Relaxed point defects in Sc3Ir2Si3 (Cmcm)

Each is one defect in a periodic cell, named by the atoms that it adds and removes. Nearby atoms may have rearranged, and its site needn't be the most stable one. Unless it was free, the lattice is the bulk crystal's, which may come from another functional.

One Sc vacancy (Ir20Sc29Si30), relaxed in r2SCAN:
79
Lattice="0 -10.2405 0 -10.0933 5.1202 0 0 0 -12.9198" pbc="T T T"
Si -6.034 -4.041 -12.407
Si -2.007 -4.033 -12.419
Si -8.086 1.088 -12.419
Si -4.059 1.079 -12.407
Si 0 -9.06 -12.169
Ir -2.073 -8.021 -11.886
Ir -8.02 -2.901 -11.886
Ir 0 -2.95 -11.856
Ir -4.018 -2.942 -11.827
Ir -6.075 2.179 -11.827
Sc 0 -6.004 -11.396
Sc -8.111 -5.86 -11.375
Sc -4.037 -5.91 -11.406
Sc -6.056 -0.79 -11.406
Sc -1.982 -0.739 -11.375
Si -1.994 -6.889 -9.69
Si -6.083 -6.743 -9.69
Sc -6.003 -3.586 -9.69
Sc -2.042 -3.611 -9.69
Si -8.099 -1.768 -9.69
Si 0 -1.749 -9.69
Si -4.011 -1.623 -9.69
Sc -8.051 1.509 -9.69
Sc -4.09 1.534 -9.69
Sc 0 -6.004 -7.984
Sc -8.111 -5.86 -8.004
Sc -4.037 -5.91 -7.973
Sc -6.056 -0.79 -7.973
Sc -1.982 -0.739 -8.004
Ir -4.018 -2.942 -7.553
Ir -6.075 2.179 -7.553
Ir -2.073 -8.021 -7.494
Ir -8.02 -2.901 -7.494
Ir 0 -2.95 -7.524
Si 0 -9.06 -7.211
Si -6.034 -4.041 -6.973
Si -2.007 -4.033 -6.961
Si -8.086 1.088 -6.961
Si -4.059 1.079 -6.973
Si -6.065 -6.219 -5.957
Si -4.028 -1.099 -5.957
Si 0 -1.059 -5.988
Si -2.021 -6.209 -5.92
Si -8.073 -1.089 -5.92
Ir -4.053 -7.31 -5.367
Ir 0 -7.337 -5.396
Ir -6.041 -2.19 -5.367
Ir -2.005 -2.174 -5.383
Ir -8.089 2.946 -5.383
Sc -4.026 -4.355 -4.951
Sc -8.094 -4.339 -4.972
Sc -6.068 0.765 -4.951
Sc -2 0.781 -4.972
Sc 0 -4.362 -4.943
Si 0 -8.621 -3.23
Sc -2.022 -6.672 -3.23
Sc -6.06 -6.649 -3.23
Si -6.05 -3.499 -3.23
Si -2.009 -3.46 -3.23
Sc -8.071 -1.552 -3.23
Sc -4.033 -1.529 -3.23
Sc 0 -1.499 -3.23
Si -4.043 1.622 -3.23
Si -8.084 1.661 -3.23
Sc -4.026 -4.355 -1.509
Sc 0 -4.362 -1.517
Sc -8.094 -4.339 -1.488
Sc -6.068 0.765 -1.509
Sc -2 0.781 -1.488
Ir -4.053 -7.31 -1.093
Ir 0 -7.337 -1.064
Ir -6.041 -2.19 -1.093
Ir -2.005 -2.174 -1.077
Ir -8.089 2.946 -1.077
Si -6.065 -6.219 -0.503
Si -2.021 -6.209 -0.539
Si -8.073 -1.089 -0.539
Si -4.028 -1.099 -0.503
Si 0 -1.059 -0.472

One Ir vacancy (Ir19Sc30Si30), relaxed in r2SCAN:
79
Lattice="0 -10.2405 0 -10.0933 5.1202 0 0 0 -12.9198" pbc="T T T"
Si 0 -9.142 -12.381
Si -6.055 -4.026 -12.407
Si -2.016 -4.021 -12.397
Si -8.077 1.099 -12.397
Si -4.039 1.095 -12.407
Ir -2.023 -8.044 -11.842
Ir -8.07 -2.924 -11.842
Ir -4.037 -2.925 -11.83
Ir 0 -2.923 -11.837
Ir -6.056 2.195 -11.83
Sc -8.078 -5.883 -11.408
Sc -4.04 -5.881 -11.415
Sc 0 -5.9 -11.411
Sc -6.053 -0.76 -11.415
Sc -2.016 -0.763 -11.408
Sc 0 -8.705 -9.652
Si -2.028 -6.758 -9.696
Si -6.056 -6.731 -9.687
Sc -6.032 -3.577 -9.7
Sc -2.02 -3.572 -9.678
Si -8.065 -1.638 -9.696
Si -4.037 -1.611 -9.687
Si 0 -1.636 -9.689
Sc -8.073 1.548 -9.678
Sc -4.062 1.543 -9.7
Sc -8.091 -5.867 -7.966
Sc -2.002 -0.746 -7.966
Sc -4 -5.907 -7.931
Sc 0 -5.933 -7.933
Sc -6.093 -0.787 -7.931
Ir -2.034 -8.063 -7.569
Ir 0 -2.954 -7.558
Ir -8.059 -2.943 -7.569
Ir -4.024 -2.94 -7.56
Ir -6.07 2.181 -7.56
Si -2.004 -4.057 -6.965
Si -6.043 -4.027 -6.973
Si -8.089 1.064 -6.965
Si -4.05 1.093 -6.973
Si 0 -9.082 -6.933
Si 0 -1.059 -5.982
Si -1.894 -6.264 -5.926
Si -6.046 -6.237 -5.947
Si -8.199 -1.144 -5.926
Si -4.047 -1.117 -5.947
Ir -2.011 -2.198 -5.389
Ir -8.082 2.922 -5.389
Ir -3.98 -7.312 -5.349
Ir -6.113 -2.192 -5.349
Sc -4.035 -4.353 -4.971
Sc 0 -4.391 -4.953
Sc -8.111 -4.323 -4.955
Sc -6.058 0.767 -4.971
Sc -1.982 0.797 -4.955
Si 0 -8.634 -3.183
Sc -6.034 -6.664 -3.23
Sc -2.089 -6.662 -3.202
Si -6.05 -3.53 -3.228
Si -2.014 -3.481 -3.23
Sc -8.005 -1.541 -3.202
Sc -4.059 -1.544 -3.23
Sc 0 -1.549 -3.249
Si -8.079 1.639 -3.23
Si -4.043 1.59 -3.228
Sc -8.082 -4.357 -1.502
Sc 0 -4.362 -1.519
Sc -4.025 -4.348 -1.501
Sc -6.068 0.772 -1.501
Sc -2.011 0.764 -1.502
Ir -4.036 -7.3 -1.091
Ir 0 -7.295 -1.076
Ir -6.057 -2.18 -1.091
Ir -2.021 -2.184 -1.086
Ir -8.073 2.936 -1.086
Si -6.056 -6.21 -0.515
Si -2.019 -6.2 -0.504
Si -8.074 -1.08 -0.504
Si -4.038 -1.09 -0.515
Si 0 -1.091 -0.523

One Si vacancy (Ir20Sc30Si29), relaxed in r2SCAN:
79
Lattice="0 -10.2405 0 -10.0933 5.1202 0 0 0 -12.9198" pbc="T T T"
Si -6.086 -4.004 -12.421
Si -2.007 -4.043 -12.409
Si -8.086 1.077 -12.409
Si -4.007 1.116 -12.421
Ir 0 -2.883 -11.858
Ir -4.046 -2.956 -11.836
Ir -6.047 2.165 -11.836
Ir -1.996 -8.108 -11.721
Ir -8.098 -2.988 -11.721
Sc -8.053 -5.883 -11.422
Sc -4.019 -5.91 -11.417
Sc 0 -5.898 -11.423
Sc -6.074 -0.79 -11.417
Sc -2.04 -0.763 -11.422
Sc 0 -8.729 -9.899
Si -6.05 -6.766 -9.69
Si -2 -6.738 -9.651
Sc -6.089 -3.575 -9.693
Sc -2.037 -3.588 -9.69
Si 0 -1.654 -9.7
Si -8.093 -1.618 -9.651
Si -4.044 -1.645 -9.69
Sc -8.057 1.532 -9.69
Sc -4.004 1.545 -9.693
Sc -8.077 -5.882 -7.99
Sc -4.046 -5.888 -7.966
Sc 0 -5.898 -7.951
Sc -6.047 -0.767 -7.966
Sc -2.017 -0.762 -7.99
Ir -2.033 -8.037 -7.525
Ir -8.06 -2.917 -7.525
Ir -4.033 -2.936 -7.545
Ir 0 -2.925 -7.548
Ir -6.06 2.184 -7.545
Si 0 -9.126 -7.063
Si -6.052 -4.033 -6.981
Si -2.016 -4.028 -6.974
Si -8.078 1.092 -6.974
Si -4.042 1.088 -6.981
Si 0 -1.076 -5.963
Si -6.058 -6.214 -5.949
Si -2.02 -6.21 -5.929
Si -8.073 -1.09 -5.929
Si -4.035 -1.094 -5.949
Ir -4.042 -7.312 -5.375
Ir 0 -7.321 -5.395
Ir -6.052 -2.192 -5.375
Ir -2.013 -2.183 -5.381
Ir -8.081 2.937 -5.381
Sc 0 -4.352 -4.95
Sc -8.083 -4.347 -4.968
Sc -2.011 0.774 -4.968
Sc -4.041 -4.354 -4.95
Sc -6.052 0.766 -4.95
Si 0 -8.599 -3.252
Sc -6.069 -6.65 -3.231
Sc -2.023 -6.66 -3.217
Si -6.064 -3.501 -3.229
Si -2.013 -3.482 -3.236
Sc -8.07 -1.54 -3.217
Sc -4.024 -1.53 -3.231
Sc 0 -1.519 -3.233
Si -8.08 1.639 -3.236
Si -4.029 1.619 -3.229
Sc -4.034 -4.361 -1.503
Sc 0 -4.401 -1.512
Sc -6.059 0.759 -1.503
Sc -8.187 -4.276 -1.402
Sc -1.906 0.844 -1.402
Ir 0 -7.243 -1.183
Ir -4.069 -7.29 -1.125
Ir -6.024 -2.169 -1.125
Ir -2.012 -2.21 -1.086
Ir -8.081 2.91 -1.086
Si -2.018 -6.283 -0.458
Si -6.085 -6.215 -0.503
Si -8.075 -1.162 -0.458
Si -4.008 -1.095 -0.503
Si 0 -1.08 -0.545
